Relaxed surfaces of SnS8Zn8Cl4 (P-42m)

Miller indices refer to the conventional cell with roughly a = 5.3 Å, c = 15.8 Å. A slab's termination, or an adsorbate's site, needn't be the most stable one. Unless it was free, the lattice is the bulk crystal's, which may come from another functional.

A (001) slab (4 Cl, 8 S, 1 Sn and 8 Zn atoms), relaxed in r2SCAN+rVV10:
21
Lattice="5.3344 0 0 0 5.3344 0 0 0 27.638" pbc="T T F"
Cl 4.005 1.329 7.124
Cl 1.329 4.005 7.124
Zn 2.667 2.667 8.434
Zn 0 0 8.457
S 1.34 1.34 9.783
S 3.994 3.994 9.783
Zn 2.667 0 11.137
Zn 0 2.667 11.137
S 3.91 1.424 12.498
S 1.424 3.91 12.498
Sn 0 0 13.819
S 1.424 1.424 15.14
S 3.91 3.91 15.14
Zn 2.667 0 16.501
Zn 0 2.667 16.501
S 3.994 1.34 17.855
S 1.34 3.994 17.855
Zn 0 0 19.181
Zn 2.667 2.667 19.204
Cl 1.329 1.329 20.514
Cl 4.005 4.005 20.514

A (001) slab (8 Cl, 16 S, 2 Sn and 16 Zn atoms), relaxed in r2SCAN+rVV10 with the first 22 atoms held:
42
Lattice="5.3344 0 0 0 5.3344 0 0 0 43.5118" pbc="T T F"
Sn 0 0 13.819
S 1.426 1.426 15.137
S 3.908 3.908 15.137
Zn 2.667 0 16.497
Zn 0 2.667 16.497
S 3.995 1.34 17.851
S 1.34 3.995 17.851
Zn 0 0 19.174
Zn 2.667 2.667 19.196
Cl 1.33 1.33 20.498
Cl 4.005 4.005 20.498
Cl 4.005 1.33 23.014
Cl 1.33 4.005 23.014
Zn 0 0 24.338
Zn 2.667 2.667 24.315
S 1.34 1.34 25.661
S 3.995 3.995 25.661
Zn 2.667 0 27.015
Zn 0 2.667 27.015
S 3.908 1.426 28.374
S 1.426 3.908 28.374
Sn 0 0 29.693
Cl 4.005 1.329 7.124
Cl 1.329 4.005 7.124
Zn 2.667 2.667 8.434
Zn 0 0 8.457
S 1.34 1.34 9.783
S 3.994 3.994 9.783
Zn 2.667 0 11.137
Zn 0 2.667 11.137
S 3.91 1.424 12.498
S 1.424 3.91 12.498
S 1.424 1.424 31.014
S 3.91 3.91 31.014
Zn 2.667 0 32.375
Zn 0 2.667 32.375
S 3.994 1.34 33.729
S 1.34 3.994 33.729
Zn 0 0 35.055
Zn 2.667 2.667 35.078
Cl 1.329 1.329 36.388
Cl 4.005 4.005 36.388
